Relaxed structures: PtSe2 on GaS

In the stack, the two sheets are strained by up to about 3% to share a cell.

The stack (Ga14Pt7S14Se14), relaxed in r2SCAN+rVV10:
49
Lattice="9.6098 0 0 -4.8049 8.3223 0 0 0 24.7586" pbc="T T F"
S 4.119 0.796 7.028
S 0.683 1.986 7.028
S 6.862 3.169 7.028
S 3.434 4.357 7.027
S 0 5.548 7.017
S -3.426 6.738 7.031
S 2.743 7.92 7.029
Ga -0.001 0 8.071
Ga 6.177 1.184 8.078
Ga 2.741 2.382 8.077
Ga -0.694 3.575 8.076
Ga 5.497 4.756 8.077
Ga 2.057 5.932 8.076
Ga -1.36 7.137 8.075
Ga 9.607 0.001 10.509
Ga 6.175 1.184 10.521
Ga 2.741 2.383 10.518
Ga -0.697 3.576 10.518
Ga 5.499 4.753 10.517
Ga 2.058 5.93 10.517
Ga -1.356 7.14 10.515
S -3.423 6.743 11.547
S 4.114 0.8 11.573
S 0.675 1.984 11.561
S 6.866 3.167 11.576
S 3.439 4.358 11.572
S 0.002 5.55 11.58
S 2.745 7.914 11.561
Se 7.862 0.576 15.08
Se 1.692 1.751 15.08
Se 5.112 2.943 15.072
Se -1.065 4.13 15.068
Se 2.367 5.326 15.072
Se 5.795 6.509 15.089
Se -0.376 7.697 15.072
Pt 0.31 0.171 16.439
Pt 3.745 1.357 16.435
Pt 7.173 2.551 16.434
Pt 0.996 3.736 16.429
Pt 4.425 4.924 16.436
Pt -1.748 6.113 16.433
Pt 1.682 7.304 16.432
Se 5.804 0.963 17.795
Se -0.378 2.157 17.792
Se 3.052 3.337 17.792
Se 6.485 4.531 17.794
Se 0.312 5.717 17.789
Se 3.74 6.907 17.793
Se -2.432 8.094 17.793
